Relaxed structures from a DFT study of these cases:
- interstitial H in TiB2 (P6/mmm)
- a neutral B vacancy in TiB2 (P6/mmm)
- H trapped at a vacancy of B in TiB2 (P6/mmm)
- a neutral Ti vacancy in TiB2 (P6/mmm)
- H trapped at a vacancy of Ti in TiB2 (P6/mmm)
- H migration by the interstitial mechanism in TiB2 (P6/mmm)

They can include metastable forms, forms that only their symmetry keeps from distorting, and reference structures, such as a clean host or a free molecule. Many lattices were held, and may come from another functional. Learned potentials proposed many of the starting structures, and made any amorphous part.

A perfect crystal (TiB2), loosely relaxed in PBEsol with the lattice free:
{"group": "P6/mmm", "cell": {"a": 3.018, "c": 3.187}, "sites": [["B", "2d", "1/3", "2/3", 0.5], ["Ti", "1a", 0, 0, 0]]}

A perfect crystal (TiB2), loosely relaxed in RPBE with the lattice free:
{"group": "P6/mmm", "cell": {"a": 3.049, "c": 3.247}, "sites": [["B", "2d", "1/3", "2/3", 0.5], ["Ti", "1a", 0, 0, 0]]}

A perfect crystal (TiB2), loosely relaxed in r2SCAN with the lattice free:
{"group": "P6/mmm", "cell": {"a": 3.027, "c": 3.227}, "sites": [["B", "2d", "1/3", "2/3", 0.5], ["Ti", "1a", 0, 0, 0]]}

A supercell (128 B, 1 H and 64 Ti atoms), relaxed in r2SCAN:
193
Lattice="12.1089 0 0 -6.0545 10.4866 0 0 0 12.9074" pbc="T T T"
Ti -1.514 2.622 -0.001
Ti 4.541 2.622 -0.001
Ti -4.541 7.865 -0.001
B 1.514 0.874 1.571
B 4.546 0.873 1.609
B 7.568 0.874 1.611
B 10.59 0.873 1.609
B 6.056 1.748 1.612
B 9.08 1.748 1.612
B -0.005 1.75 1.605
B 3.031 1.75 1.604
B -0.002 3.5 1.609
B 3.029 3.5 1.609
B 6.055 3.496 1.612
B 9.081 3.496 1.612
B -1.515 4.371 1.612
B 1.513 4.375 1.606
B 4.542 4.371 1.612
B 7.568 4.37 1.612
B -1.514 6.117 1.611
B 1.514 6.119 1.611
B 4.541 6.117 1.611
B 7.568 6.117 1.612
B -3.027 6.99 1.612
B 0 6.991 1.611
B 3.027 6.991 1.611
B 6.054 6.99 1.612
B -3.024 8.735 1.609
B 0.002 8.738 1.611
B 3.025 8.738 1.611
B 6.051 8.735 1.609
B -4.541 9.608 1.604
B -1.509 9.61 1.606
B 1.513 9.613 1.611
B 4.536 9.61 1.606
Ti 6.057 0 3.226
Ti 9.078 0 3.226
Ti -1.515 2.622 3.227
Ti 4.541 2.622 3.227
Ti 7.568 2.622 3.226
Ti 1.513 2.662 3.223
Ti -3.028 5.243 3.226
Ti -0.002 5.246 3.226
Ti 3.028 5.246 3.226
Ti 6.054 5.243 3.226
Ti -4.541 7.864 3.227
Ti -1.512 7.862 3.226
Ti 1.513 7.865 3.226
Ti 4.539 7.862 3.226
Ti -2.993 10.467 3.223
Ti 6.019 10.467 3.223
H 1.514 0.873 3.454
B 4.548 0.873 4.843
B 7.568 0.874 4.84
B 10.588 0.873 4.843
B 6.057 1.748 4.841
B 9.078 1.748 4.84
B -0.003 3.502 4.843
B 3.03 3.502 4.842
B 6.055 3.496 4.84
B 9.081 3.496 4.84
B -1.516 4.372 4.84
B 1.513 4.376 4.843
B 4.543 4.372 4.84
B 7.567 4.37 4.84
B -1.514 6.117 4.84
B 1.514 6.119 4.84
B 4.541 6.117 4.84
B 7.568 6.116 4.84
B -3.027 6.988 4.841
B 0 6.991 4.84
B 3.027 6.991 4.841
B 6.053 6.988 4.84
B -3.023 8.732 4.843
B 0.002 8.738 4.84
B 3.025 8.738 4.84
B 6.05 8.733 4.842
B -1.508 9.609 4.843
B 1.513 9.613 4.84
B 4.535 9.61 4.843
B 1.514 0.874 4.867
B -0.02 1.759 4.866
B 3.046 1.759 4.867
B -4.541 9.59 4.866
Ti 6.057 0 6.455
Ti 9.079 0 6.455
Ti 1.513 2.628 6.451
Ti 4.543 2.623 6.454
Ti 7.568 2.622 6.454
Ti 10.593 2.623 6.455
Ti -3.028 5.243 6.454
Ti -0.001 5.245 6.455
Ti 3.028 5.245 6.455
Ti 6.055 5.243 6.454
Ti -1.513 7.863 6.454
Ti 1.513 7.865 6.454
Ti 4.539 7.863 6.455
Ti 7.568 7.862 6.454
Ti -3.022 10.483 6.451
Ti 6.049 10.484 6.451
B 1.514 0.874 8.064
B 4.541 0.874 8.066
B 7.568 0.874 8.067
B 10.595 0.874 8.067
B 0 1.748 8.067
B 3.027 1.748 8.067
B 6.055 1.748 8.068
B 9.081 1.748 8.067
B 0 3.496 8.067
B 3.027 3.495 8.066
B 6.055 3.496 8.067
B 9.081 3.496 8.068
B -1.514 4.37 8.067
B 1.513 4.37 8.068
B 4.541 4.37 8.068
B 7.568 4.369 8.067
B -1.514 6.117 8.067
B 1.514 6.117 8.067
B 4.541 6.117 8.067
B 7.568 6.117 8.067
B -3.027 6.991 8.068
B 0 6.991 8.067
B 3.027 6.991 8.067
B 6.054 6.991 8.068
B -3.027 8.738 8.066
B 0 8.739 8.067
B 3.027 8.739 8.067
B 6.054 8.738 8.066
B -4.541 9.613 8.067
B -1.513 9.612 8.068
B 1.513 9.613 8.067
B 4.54 9.612 8.068
Ti 0 0 9.679
Ti 3.027 0 9.679
Ti 6.055 0 9.68
Ti 9.081 0 9.68
Ti -1.514 2.621 9.68
Ti 1.514 2.621 9.679
Ti 4.54 2.622 9.68
Ti 7.568 2.622 9.68
Ti -3.028 5.243 9.68
Ti 0 5.243 9.68
Ti 3.027 5.243 9.68
Ti 6.054 5.243 9.68
Ti -4.541 7.865 9.68
Ti -1.514 7.865 9.68
Ti 1.514 7.865 9.679
Ti 4.541 7.865 9.68
B 1.514 0.874 11.291
B 4.541 0.874 11.292
B 7.568 0.874 11.292
B 10.595 0.874 11.291
B -0.001 1.748 11.292
B 3.027 1.748 11.292
B 6.054 1.748 11.293
B 9.081 1.748 11.293
B 0 3.496 11.291
B 3.027 3.496 11.292
B 6.055 3.495 11.292
B 9.081 3.495 11.292
B -1.514 4.37 11.293
B 1.513 4.37 11.291
B 4.541 4.37 11.293
B 7.568 4.369 11.293
B -1.514 6.117 11.292
B 1.514 6.117 11.292
B 4.541 6.117 11.292
B 7.568 6.117 11.292
B -3.028 6.991 11.293
B 0 6.991 11.292
B 3.027 6.991 11.292
B 6.054 6.991 11.293
B -3.027 8.738 11.292
B 0 8.739 11.292
B 3.027 8.739 11.292
B 6.054 8.738 11.292
B -4.541 9.613 11.292
B -1.514 9.613 11.291
B 1.513 9.613 11.292
B 4.54 9.613 11.291
Ti 6.056 0 12.905
Ti 9.08 0 12.905
Ti 1.513 2.625 12.904
Ti 7.568 2.622 12.906
Ti -3.028 5.243 12.906
Ti -0.001 5.245 12.905
Ti 3.028 5.245 12.905
Ti 6.054 5.243 12.906
Ti -1.513 7.863 12.905
Ti 1.513 7.865 12.905
Ti 4.54 7.863 12.905
Ti -3.024 10.485 12.904
Ti 6.051 10.485 12.904

A supercell (127 B and 64 Ti atoms), relaxed in r2SCAN:
191
Lattice="12.1089 0 0 -6.0545 10.4866 0 0 0 12.9074" pbc="T T T"
Ti 0.002 0.001 0.021
Ti 3.024 0.002 0.021
Ti 6.051 0.002 0.003
Ti 9.084 0.002 0.003
Ti -1.514 2.622 0.01
Ti 1.514 2.619 0.021
Ti 4.54 2.622 0.01
Ti 7.568 2.622 0.001
Ti -3.027 5.244 0.001
Ti 0 5.241 0.003
Ti 3.027 5.241 0.003
Ti 6.054 5.244 0
Ti -4.541 7.866 0.01
Ti -1.517 7.867 0.003
Ti 1.513 7.865 0
Ti 4.543 7.867 0.003
B 4.535 0.879 1.613
B 7.568 0.876 1.613
B 10.6 0.878 1.613
B 6.061 1.747 1.613
B 9.075 1.747 1.613
B -0.029 1.765 1.613
B 3.056 1.766 1.613
B -0.001 3.489 1.613
B 3.028 3.49 1.613
B 6.055 3.497 1.613
B 9.08 3.497 1.613
B -1.516 4.376 1.613
B 1.514 4.37 1.613
B 4.543 4.376 1.613
B 7.568 4.37 1.613
B -1.516 6.117 1.613
B 1.513 6.117 1.613
B 4.542 6.117 1.613
B 7.567 6.117 1.613
B -3.024 6.986 1.613
B 0 6.991 1.613
B 3.027 6.991 1.613
B 6.05 6.986 1.613
B -3.034 8.742 1.613
B -0.001 8.74 1.613
B 3.027 8.74 1.613
B 6.059 8.741 1.613
B -4.542 9.579 1.613
B -1.514 9.613 1.613
B 1.513 9.613 1.613
B 4.54 9.613 1.613
Ti 0.002 0.001 3.205
Ti 3.024 0.002 3.205
Ti 6.051 0.002 3.222
Ti 9.084 0.002 3.222
Ti -1.514 2.622 3.216
Ti 1.514 2.62 3.205
Ti 4.54 2.622 3.216
Ti 7.568 2.622 3.225
Ti -3.027 5.244 3.225
Ti 0 5.241 3.222
Ti 3.027 5.241 3.223
Ti 6.054 5.244 3.226
Ti -4.541 7.866 3.216
Ti -1.517 7.867 3.222
Ti 1.513 7.865 3.226
Ti 4.543 7.867 3.223
B 1.513 0.874 4.796
B 4.538 0.876 4.831
B 7.568 0.875 4.838
B 10.598 0.876 4.831
B -0.001 1.749 4.831
B 3.028 1.748 4.833
B 6.054 1.747 4.839
B 9.082 1.747 4.839
B 0 3.493 4.831
B 3.027 3.493 4.831
B 6.053 3.496 4.837
B 9.082 3.496 4.837
B -1.513 4.37 4.839
B 1.513 4.365 4.831
B 4.54 4.37 4.84
B 7.568 4.37 4.841
B -1.514 6.117 4.838
B 1.513 6.116 4.838
B 4.541 6.117 4.839
B 7.567 6.118 4.837
B -3.027 6.992 4.839
B 0 6.991 4.839
B 3.027 6.991 4.839
B 6.054 6.992 4.84
B -3.03 8.741 4.831
B -0.002 8.74 4.838
B 3.028 8.74 4.838
B 6.057 8.741 4.831
B -4.541 9.612 4.832
B -1.518 9.615 4.831
B 1.513 9.613 4.839
B 4.544 9.615 4.831
Ti 0.003 0.002 6.446
Ti 3.024 0.002 6.446
Ti 1.513 2.619 6.446
Ti 1.514 7.865 6.45
Ti 6.053 0 6.452
Ti 9.082 -0.001 6.452
Ti -1.514 2.622 6.454
Ti 4.54 2.622 6.455
Ti 7.568 2.621 6.452
Ti -3.027 5.244 6.452
Ti 0.001 5.243 6.452
Ti 3.026 5.243 6.452
Ti 6.053 5.244 6.453
Ti -4.541 7.866 6.455
Ti -1.514 7.867 6.452
Ti 4.541 7.867 6.452
B 1.513 0.874 8.067
B 4.539 0.873 8.067
B 7.567 0.874 8.067
B 10.596 0.874 8.067
B 0 1.748 8.067
B 3.026 1.748 8.067
B 6.054 1.748 8.067
B 9.081 1.748 8.067
B 0.001 3.495 8.067
B 3.026 3.495 8.067
B 6.054 3.496 8.067
B 9.081 3.496 8.067
B -1.513 4.37 8.067
B 1.513 4.369 8.067
B 4.54 4.37 8.067
B 7.568 4.37 8.067
B -1.514 6.118 8.067
B 1.513 6.117 8.067
B 4.54 6.118 8.067
B 7.568 6.118 8.067
B -3.027 6.992 8.067
B -0.001 6.991 8.067
B 3.027 6.991 8.067
B 6.054 6.992 8.067
B -3.028 8.741 8.067
B -0.001 8.74 8.067
B 3.027 8.739 8.067
B 6.054 8.741 8.067
B -4.541 9.614 8.067
B -1.515 9.614 8.067
B 1.513 9.613 8.067
B 4.542 9.614 8.067
Ti 0.003 0.002 9.687
Ti 3.024 0.002 9.687
Ti 6.053 0 9.681
Ti 9.082 -0.001 9.681
Ti -1.514 2.622 9.679
Ti 1.513 2.619 9.687
Ti 4.54 2.622 9.679
Ti 7.568 2.621 9.681
Ti -3.027 5.244 9.681
Ti 0.001 5.243 9.681
Ti 3.026 5.243 9.681
Ti 6.053 5.244 9.681
Ti -4.541 7.866 9.679
Ti -1.514 7.867 9.681
Ti 1.514 7.865 9.683
Ti 4.541 7.867 9.681
B 1.513 0.874 11.338
B 4.538 0.876 11.302
B 7.568 0.875 11.295
B 10.598 0.876 11.302
B -0.001 1.749 11.302
B 3.028 1.748 11.301
B 6.054 1.747 11.294
B 9.082 1.747 11.294
B 0 3.493 11.302
B 3.027 3.492 11.302
B 6.053 3.496 11.296
B 9.082 3.496 11.296
B -1.513 4.37 11.294
B 1.513 4.365 11.302
B 4.54 4.37 11.294
B 7.568 4.37 11.292
B -1.514 6.117 11.295
B 1.513 6.116 11.295
B 4.541 6.117 11.294
B 7.567 6.118 11.296
B -3.027 6.992 11.294
B 0 6.991 11.294
B 3.027 6.991 11.294
B 6.054 6.992 11.294
B -3.03 8.741 11.302
B -0.002 8.74 11.296
B 3.028 8.74 11.295
B 6.057 8.741 11.302
B -4.541 9.612 11.301
B -1.518 9.615 11.303
B 1.513 9.613 11.294
B 4.544 9.615 11.302

A supercell (127 B, 1 H and 64 Ti atoms), relaxed in r2SCAN:
192
Lattice="12.1089 0 0 -6.0545 10.4866 0 0 0 12.9074" pbc="T T T"
Ti 0.002 0.001 0.016
Ti 6.053 0 0.001
Ti 9.082 0.001 0.002
Ti 1.508 2.628 0.002
Ti 10.592 2.623 0.005
Ti -0.002 5.242 0.001
Ti 3.027 5.242 0
Ti -1.516 7.863 0.001
Ti 4.541 7.864 0.002
Ti 7.567 7.861 0.005
Ti -3.026 10.477 0.003
B 4.545 0.873 1.616
B 7.566 0.875 1.613
B 10.597 0.876 1.611
B 6.058 1.747 1.613
B 9.073 1.747 1.612
B -0.038 1.764 1.608
B 3.078 1.778 1.621
B -0.003 3.489 1.61
B 3.029 3.501 1.615
B 6.054 3.496 1.612
B 9.08 3.495 1.612
B -1.517 4.375 1.612
B 1.513 4.368 1.611
B 4.543 4.373 1.613
B 7.567 4.369 1.612
B -1.516 6.116 1.612
B 1.513 6.116 1.613
B 4.54 6.116 1.613
B 7.567 6.115 1.612
B -3.025 6.985 1.612
B -0.001 6.99 1.612
B 3.027 6.99 1.612
B 6.049 6.984 1.612
B -3.036 8.739 1.61
B -0.001 8.739 1.613
B 3.027 8.739 1.612
B 6.057 8.738 1.611
B -4.546 9.572 1.607
B -1.515 9.612 1.611
B 1.513 9.612 1.612
B 4.54 9.612 1.612
H 1.99 1.156 1.937
Ti 0.003 0.002 3.207
Ti 6.055 -0.001 3.225
Ti 9.083 0.001 3.222
Ti 1.509 2.621 3.214
Ti 4.547 2.626 3.229
Ti 7.567 2.622 3.226
Ti 10.593 2.623 3.217
Ti -3.028 5.243 3.225
Ti -0.001 5.24 3.222
Ti 3.027 5.245 3.226
Ti 6.054 5.243 3.227
Ti -1.517 7.865 3.222
Ti 1.513 7.864 3.225
Ti 4.542 7.865 3.222
Ti 7.568 7.863 3.217
Ti -3.032 10.483 3.213
B 1.514 0.874 4.812
B 4.54 0.875 4.836
B 7.569 0.874 4.839
B 10.597 0.875 4.831
B -0.001 1.748 4.832
B 3.029 1.748 4.835
B 6.055 1.747 4.841
B 9.082 1.747 4.839
B -0.002 3.494 4.835
B 3.027 3.494 4.837
B 6.056 3.497 4.84
B 9.082 3.495 4.837
B -1.514 4.37 4.839
B 1.514 4.366 4.833
B 4.541 4.371 4.841
B 7.568 4.37 4.841
B -1.514 6.117 4.838
B 1.513 6.116 4.838
B 4.541 6.118 4.839
B 7.568 6.118 4.837
B -3.027 6.991 4.839
B 0 6.991 4.838
B 3.027 6.991 4.839
B 6.054 6.992 4.839
B -3.03 8.739 4.834
B -0.001 8.739 4.837
B 3.028 8.74 4.838
B 6.056 8.74 4.831
B -4.541 9.612 4.833
B -1.517 9.615 4.833
B 1.514 9.612 4.839
B 4.545 9.615 4.829
Ti 0.001 0.001 6.448
Ti 3.026 0 6.448
Ti 1.513 2.62 6.449
Ti 6.053 -0.001 6.452
Ti 9.082 -0.001 6.452
Ti -1.513 2.621 6.452
Ti 4.541 2.621 6.452
Ti 7.569 2.621 6.452
Ti -3.027 5.244 6.452
Ti 0 5.244 6.453
Ti 3.026 5.242 6.452
Ti 6.054 5.244 6.453
Ti -4.541 7.866 6.452
Ti -1.514 7.865 6.453
Ti 1.514 7.865 6.451
Ti 4.541 7.866 6.451
B 1.513 0.874 8.067
B 4.54 0.873 8.066
B 7.568 0.873 8.066
B 10.596 0.873 8.066
B 0 1.747 8.066
B 3.026 1.747 8.066
B 6.054 1.747 8.066
B 9.081 1.747 8.065
B 0 3.495 8.066
B 3.026 3.495 8.066
B 6.054 3.495 8.066
B 9.081 3.495 8.066
B -1.514 4.369 8.066
B 1.513 4.368 8.066
B 4.54 4.369 8.066
B 7.568 4.369 8.066
B -1.514 6.117 8.066
B 1.513 6.117 8.066
B 4.541 6.117 8.066
B 7.568 6.117 8.066
B -3.027 6.991 8.066
B -0.001 6.991 8.066
B 3.027 6.991 8.066
B 6.054 6.991 8.065
B -3.028 8.74 8.066
B -0.001 8.739 8.066
B 3.027 8.739 8.066
B 6.054 8.74 8.066
B -4.542 9.613 8.066
B -1.515 9.613 8.066
B 1.513 9.613 8.066
B 4.541 9.613 8.066
Ti 0.002 0.001 9.685
Ti 3.024 0.001 9.684
Ti 6.053 -0.001 9.679
Ti 9.082 -0.001 9.68
Ti -1.514 2.621 9.677
Ti 1.513 2.618 9.684
Ti 4.54 2.621 9.677
Ti 7.567 2.62 9.679
Ti -3.028 5.243 9.679
Ti 0 5.243 9.679
Ti 3.025 5.242 9.679
Ti 6.053 5.243 9.679
Ti -4.542 7.865 9.677
Ti -1.514 7.865 9.679
Ti 1.513 7.864 9.681
Ti 4.541 7.866 9.68
B 1.513 0.873 11.334
B 4.538 0.875 11.297
B 7.568 0.874 11.293
B 10.596 0.875 11.3
B -0.003 1.748 11.299
B 3.027 1.748 11.297
B 6.053 1.747 11.291
B 9.081 1.747 11.292
B -0.003 3.493 11.297
B 3.026 3.493 11.297
B 6.054 3.495 11.292
B 9.081 3.495 11.293
B -1.514 4.369 11.292
B 1.512 4.365 11.3
B 4.54 4.369 11.291
B 7.567 4.369 11.29
B -1.514 6.117 11.293
B 1.513 6.116 11.293
B 4.54 6.117 11.293
B 7.567 6.117 11.294
B -3.028 6.99 11.292
B -0.001 6.99 11.293
B 3.026 6.991 11.293
B 6.053 6.991 11.292
B -3.03 8.738 11.297
B -0.002 8.739 11.294
B 3.028 8.739 11.294
B 6.056 8.739 11.3
B -4.542 9.61 11.298
B -1.518 9.614 11.3
B 1.513 9.612 11.293
B 4.544 9.614 11.301
Ti 4.541 2.622 12.905
Ti 7.566 2.622 12.905
Ti 6.053 5.242 12.905
Ti 9.081 5.243 12.906
Ti 1.513 7.864 12.906

A supercell (127 B, 1 H and 64 Ti atoms), relaxed in r2SCAN:
192
Lattice="12.1089 0 0 -6.0545 10.4866 0 0 0 12.9074" pbc="T T T"
Ti 0.014 0.008 0.02
Ti 3.012 0.009 0.021
Ti 6.052 0.001 0.002
Ti 9.084 0.001 0.002
Ti -1.514 2.622 0.008
Ti 1.514 2.605 0.02
Ti 4.542 2.622 0.007
Ti 7.568 2.621 0
Ti -3.027 5.243 0
Ti 0 5.24 0.002
Ti 3.027 5.24 0.002
Ti 6.054 5.243 -0.001
Ti -4.541 7.864 0.007
Ti -1.516 7.866 0.002
Ti 1.514 7.865 -0.001
Ti 4.543 7.866 0.002
H 1.514 0.876 0.85
B 4.534 0.878 1.613
B 7.568 0.875 1.611
B 10.602 0.877 1.613
B 6.059 1.747 1.612
B 9.077 1.747 1.612
B -0.026 1.763 1.625
B 3.054 1.764 1.625
B 0 3.487 1.613
B 3.027 3.488 1.613
B 6.055 3.496 1.613
B 9.081 3.496 1.613
B -1.516 4.374 1.612
B 1.514 4.369 1.613
B 4.543 4.374 1.612
B 7.568 4.369 1.612
B -1.515 6.116 1.611
B 1.514 6.116 1.612
B 4.542 6.116 1.611
B 7.568 6.116 1.613
B -3.024 6.987 1.612
B 0 6.991 1.612
B 3.028 6.991 1.612
B 6.052 6.987 1.612
B -3.034 8.743 1.613
B -0.001 8.739 1.612
B 3.028 8.739 1.612
B 6.061 8.742 1.613
B -4.541 9.581 1.625
B -1.514 9.613 1.613
B 1.514 9.613 1.612
B 4.541 9.612 1.613
Ti 6.053 0.002 3.222
Ti 9.083 0.002 3.222
Ti 1.514 2.624 3.216
Ti 4.545 2.624 3.221
Ti 7.568 2.622 3.226
Ti 10.591 2.624 3.221
Ti -3.027 5.243 3.226
Ti -0.001 5.241 3.222
Ti 3.028 5.241 3.223
Ti 6.055 5.243 3.227
Ti -1.516 7.865 3.222
Ti 1.514 7.865 3.226
Ti 4.543 7.865 3.223
Ti 7.568 7.86 3.221
Ti -3.025 10.485 3.216
Ti 6.052 10.485 3.216
B 1.514 0.874 4.799
B 4.539 0.876 4.833
B 7.568 0.874 4.839
B 10.597 0.876 4.833
B -0.002 1.749 4.833
B 3.029 1.749 4.833
B 6.055 1.747 4.84
B 9.082 1.747 4.84
B -0.001 3.493 4.833
B 3.028 3.493 4.834
B 6.054 3.495 4.838
B 9.082 3.495 4.838
B -1.513 4.37 4.84
B 1.514 4.366 4.831
B 4.54 4.37 4.841
B 7.568 4.369 4.841
B -1.514 6.117 4.839
B 1.514 6.116 4.838
B 4.541 6.117 4.839
B 7.568 6.117 4.838
B -3.027 6.991 4.84
B 0 6.991 4.838
B 3.027 6.991 4.839
B 6.054 6.991 4.841
B -3.03 8.739 4.833
B -0.001 8.739 4.838
B 3.028 8.739 4.838
B 6.057 8.739 4.833
B -4.541 9.611 4.833
B -1.517 9.614 4.831
B 1.514 9.613 4.838
B 4.544 9.614 4.831
Ti 0.002 0.001 6.447
Ti 3.025 0.001 6.447
Ti 1.513 2.619 6.447
Ti 6.054 -0.001 6.452
Ti 9.082 -0.001 6.452
Ti -1.514 2.622 6.455
Ti 4.541 2.622 6.455
Ti 7.568 2.621 6.453
Ti -3.027 5.244 6.453
Ti 0.001 5.243 6.452
Ti 3.026 5.243 6.452
Ti 6.054 5.243 6.453
Ti -4.541 7.864 6.455
Ti -1.514 7.866 6.452
Ti 1.514 7.865 6.45
Ti 4.541 7.866 6.452
B 1.514 0.874 8.061
B 4.54 0.873 8.065
B 7.568 0.874 8.067
B 10.595 0.874 8.065
B 0 1.748 8.065
B 3.027 1.748 8.065
B 6.054 1.748 8.067
B 9.082 1.747 8.067
B 0 3.495 8.065
B 3.027 3.495 8.065
B 6.054 3.495 8.067
B 9.082 3.495 8.067
B -1.514 4.37 8.067
B 1.514 4.369 8.065
B 4.541 4.369 8.067
B 7.568 4.369 8.067
B -1.514 6.117 8.067
B 1.514 6.117 8.066
B 4.541 6.117 8.067
B 7.568 6.117 8.067
B -3.027 6.991 8.067
B 0 6.991 8.066
B 3.027 6.991 8.067
B 6.054 6.991 8.067
B -3.027 8.739 8.065
B 0 8.739 8.066
B 3.027 8.739 8.066
B 6.054 8.739 8.065
B -4.541 9.613 8.065
B -1.514 9.613 8.065
B 1.514 9.613 8.066
B 4.541 9.613 8.065
Ti 3.029 -0.001 9.677
Ti 6.054 0 9.681
Ti 9.082 0 9.681
Ti 12.108 -0.001 9.677
Ti -1.513 2.621 9.681
Ti 1.514 2.623 9.677
Ti 4.54 2.621 9.681
Ti 7.568 2.621 9.681
Ti -3.027 5.243 9.681
Ti 0 5.243 9.681
Ti 3.027 5.243 9.68
Ti 6.054 5.243 9.681
Ti -4.541 7.866 9.681
Ti -1.514 7.865 9.681
Ti 1.514 7.865 9.681
Ti 4.541 7.865 9.68
B 1.514 0.874 11.278
B 4.539 0.874 11.299
B 7.568 0.874 11.294
B 10.597 0.874 11.299
B 0.001 1.747 11.297
B 3.026 1.747 11.297
B 6.054 1.747 11.294
B 9.082 1.747 11.294
B 0.001 3.494 11.299
B 3.026 3.494 11.298
B 6.054 3.495 11.296
B 9.082 3.495 11.296
B -1.513 4.369 11.294
B 1.514 4.365 11.297
B 4.54 4.369 11.294
B 7.568 4.369 11.293
B -1.514 6.117 11.294
B 1.514 6.116 11.295
B 4.541 6.117 11.294
B 7.568 6.118 11.296
B -3.027 6.992 11.294
B 0 6.991 11.295
B 3.027 6.991 11.295
B 6.054 6.992 11.294
B -3.029 8.74 11.299
B -0.001 8.739 11.296
B 3.028 8.739 11.295
B 6.056 8.74 11.298
B -4.541 9.614 11.297
B -1.518 9.615 11.298
B 1.514 9.613 11.295
B 4.545 9.615 11.297
